Relaxed surfaces of SrLaScGeO6 (R3)

Miller indices refer to the conventional cell with roughly a = 5.6 Å, c = 13.6 Å. A slab's termination, or an adsorbate's site, needn't be the most stable one. Unless it was free, the lattice is the bulk crystal's, which may come from another functional.

A (11-20) slab (4 Ge, 4 La, 24 O, 4 Sc and 4 Sr atoms), relaxed in r2SCAN with the first 16 atoms held:
40
Lattice="5.538 0 0 -0.08 7.8598 0 0 0 26.6476" pbc="T T F"
O 5.506 2.056 11.591
Sr 2.756 1.97 11.912
Ge -0.036 3.932 11.912
La 2.693 5.884 11.912
Sc 5.452 7.855 11.912
O -0.045 5.808 12.164
O 1.417 3.763 13.113
O 3.973 0.187 13.25
O 4.334 3.695 13.398
O 1.281 0.219 13.538
O 2.697 5.986 14.38
Ge 2.773 0.003 14.701
La 5.502 1.954 14.701
Sc 2.722 3.925 14.701
Sr -0.053 5.9 14.701
O 2.764 1.878 14.953
O 1.207 0.15 8.148
O 4.672 3.785 8.13
O 2.764 6.022 8.929
Sr 0.014 5.921 8.966
La 0.038 1.974 9.131
Sc 2.988 3.981 9.111
O 2.82 1.884 9.247
Ge 2.545 7.849 9.236
O 4.239 7.785 10.12
O 1.17 4.106 10.399
O 3.962 4.131 10.841
O 1.621 7.702 10.795
O 1.035 3.998 15.826
O 4.214 7.753 15.797
O 1.513 7.657 16.234
O 3.937 4.039 16.511
O 5.455 2.058 17.356
Ge 0.105 3.949 17.374
Sr 2.689 1.959 17.526
Sc 5.195 7.832 17.505
O 5.431 5.794 17.646
La 2.629 5.884 17.592
O 1.51 3.937 18.486
O 3.515 7.749 18.514

A (10-14) slab (4 Ge, 4 La, 24 O, 4 Sc and 4 Sr atoms), relaxed in r2SCAN with the first 16 atoms held:
40
Lattice="5.5779 0 0 0 7.8602 0 0 0 26.5433" pbc="T T F"
O 2.538 1.737 11.917
Sr 0 1.829 11.909
Sc 2.789 3.785 11.896
La 0 5.743 11.886
O 3.111 5.845 11.891
Ge 2.789 7.722 11.906
O 4.241 0.034 13.108
O 1.164 3.995 13.186
O 1.589 7.537 13.358
O 4.092 3.538 13.505
La 2.789 1.785 14.655
O 0.322 1.887 14.66
Ge 0 3.763 14.675
O 5.327 5.639 14.685
Sr 2.789 5.731 14.678
Sc 0 7.687 14.665
O 1.957 7.846 8.119
O 4.002 3.663 8.152
La 2.819 1.851 9.119
O 0.203 1.95 9.114
O 5.514 5.667 9.109
Sr 2.888 5.789 9.076
Sc 0.273 7.716 9.092
Ge 5.426 3.789 9.238
O 1.551 3.906 10.134
O 3.985 0.035 10.361
O 4.492 3.74 10.785
O 1.272 7.515 10.8
O 1.533 3.864 15.755
O 3.884 7.839 15.792
O 4.385 3.61 16.194
O 1.242 7.547 16.466
Ge 2.95 7.679 17.342
La 5.47 5.677 17.437
O 2.893 5.779 17.408
O 2.624 1.66 17.48
Sr 5.547 1.75 17.528
Sc 2.522 3.74 17.458
O 0.838 3.913 18.448
O 4.366 7.63 18.433

A (01-15) slab (5 Ge, 5 La, 30 O, 5 Sc and 5 Sr atoms), relaxed in r2SCAN with the first 17 atoms held:
50
Lattice="5.5779 0 0 2.789 9.2259 0 0 0 27.3887" pbc="T T F"
O 4.126 0.889 11.523
Sc 2.789 2.381 12.013
O 1.485 3.937 12.492
O 3.04 8.301 12.538
Sr 5.578 8.255 12.617
O 4.414 3.451 12.764
Ge 5.578 4.893 13.203
O 6.778 6.28 13.669
La 5.578 1.521 13.772
O 2.467 1.481 13.866
O 4.126 5.9 13.882
Sc 2.789 7.392 14.372
O 5.829 4.086 14.897
O 7.063 8.948 14.851
Sr 2.789 4.039 14.976
O 4.414 8.461 15.123
Ge 2.789 0.677 15.562
O 2.648 2.733 7.709
Sr 2.715 7.636 8.025
O 5.832 7.95 7.962
O 3.93 5.479 8.602
Ge 2.763 4.157 8.653
O 6.872 5.06 9.034
O 5.275 0.634 9.117
La 2.863 0.713 9.062
Sc 5.54 6.607 9.47
O 4.19 8.024 10.147
Sr 5.593 3.246 10.344
O 3.116 3.422 10.256
O 7.159 7.614 10.415
Ge 2.784 9.097 10.819
O 1.244 1.253 11.239
O 5.235 5.649 11.433
La 2.792 5.82 11.537
O 4.036 2.042 15.93
O 2.417 6.47 16.13
La 5.543 6.47 16.162
O 1.376 1.692 16.256
Sc 5.578 3.166 16.914
O 4.184 4.71 17.194
O 5.837 9.046 17.286
Sr 2.787 9.081 17.312
O 1.669 4.287 17.635
Ge 2.748 5.771 17.773
O 4.045 7.029 18.227
O 5.134 2.042 18.462
La 2.87 2.115 18.511
O 7.062 6.791 18.59
Sc 5.558 8.004 19.052
O 2.463 0.45 19.884

A (02-21) slab (5 Ge, 5 La, 30 O, 5 Sc and 5 Sr atoms), relaxed in r2SCAN with the first 20 atoms held:
50
Lattice="5.5779 0 0 -2.789 9.1536 0 0 0 27.4307" pbc="T T F"
La 0 4.958 11.468
O 2.467 5.006 11.558
O 4.414 0.401 11.713
Sc 0 8.296 12.064
O -1.589 7.047 12.478
O 0.251 2.453 12.575
Sr 2.789 2.485 12.661
O 1.337 6.971 12.906
Ge 2.789 5.807 13.255
O -1.303 4.651 13.542
La 2.789 9.11 13.845
O 2.467 0.004 13.936
O 1.625 4.553 14.091
Sc 0 3.294 14.442
O 3.989 2.046 14.855
Sr 0 6.637 15.039
O 3.04 6.605 14.953
O 1.337 1.969 15.284
Ge 2.789 0.806 15.633
O 1.485 8.803 15.92
O -0.294 7.979 7.737
O 2.994 2.831 7.985
Sr -0.106 3.167 8.048
O 1.291 5.38 8.52
Ge 0.024 6.578 8.664
La 2.853 0.851 9.066
O 5.272 0.873 9.17
O -1.324 5.525 9.165
Sc 2.73 4.132 9.539
O 1.181 2.945 10.125
O 0.361 7.313 10.268
Sr 2.837 7.567 10.325
O 4.169 2.933 10.509
Ge -0.001 1.665 10.879
O 1.498 0.477 11.122
La 2.752 4.139 16.23
O -0.39 4.239 16.195
O -1.173 8.75 16.45
Sc 2.823 7.45 17.004
O 1.315 6.037 17.247
O 3.05 1.673 17.348
Sr 0.017 1.574 17.444
O -1.208 6.278 17.841
Ge -0.037 4.881 17.858
O 1.35 3.7 18.252
O 2.341 8.571 18.541
La 0.077 8.453 18.63
O 4.408 3.753 18.729
Sc 2.803 2.667 19.133
O 2.424 1.001 19.949

A (2-1-13) slab (5 Ge, 5 La, 30 O, 5 Sc and 5 Sr atoms), relaxed in r2SCAN with the first 20 atoms held:
50
Lattice="5.538 0 0 2.729 9.2438 0 0 0 27.7351" pbc="T T F"
O 2.684 1.388 11.639
La 5.422 1.648 11.601
O 6.622 6.406 11.756
O 3.93 6.159 11.907
Ge 5.422 5.013 12.206
O 4.254 3.568 12.623
O 1.337 3.855 12.563
O 2.617 8.702 12.742
Sr 5.405 8.374 12.801
Sc 2.642 2.486 13.385
O 5.413 5.583 14.011
La 2.613 5.843 13.972
O 1.084 1.357 14.127
O 3.93 1.11 14.278
Ge 8.151 9.208 14.577
O 4.066 8.05 14.934
O 6.983 7.763 14.994
O 2.617 3.653 15.113
Sr 5.405 3.325 15.172
Sc 5.372 6.681 15.757
O 5.485 4.809 7.723
Sc 5.416 3.183 8.686
La 5.672 6.506 9.118
O 3.825 2.186 9.32
O 2.424 6.326 9.309
O 1.264 1.977 9.509
Ge 2.702 0.848 9.93
O 4.358 8.61 10.093
O 6.897 8.994 10.171
O 5.413 4.373 10.374
Sr 2.688 4.207 10.463
Sc 2.687 7.565 10.811
La 2.595 0.886 16.25
O 5.4 0.523 16.429
O 3.823 5.567 16.502
O 6.67 5.327 16.68
Ge 2.616 4.18 16.985
O 4.036 2.938 17.31
O 1.443 2.703 17.403
O 5.41 7.914 17.428
Sr 2.542 7.496 17.496
Sc 5.35 1.633 18.275
La 5.271 4.978 18.732
O 2.709 4.792 18.771
O 3.713 0.577 19.042
O 1.046 0.144 19.107
Ge 5.28 8.501 19.128
Sr 2.49 2.628 19.798
O 5.491 3.011 19.78
O 5.478 7.034 19.988
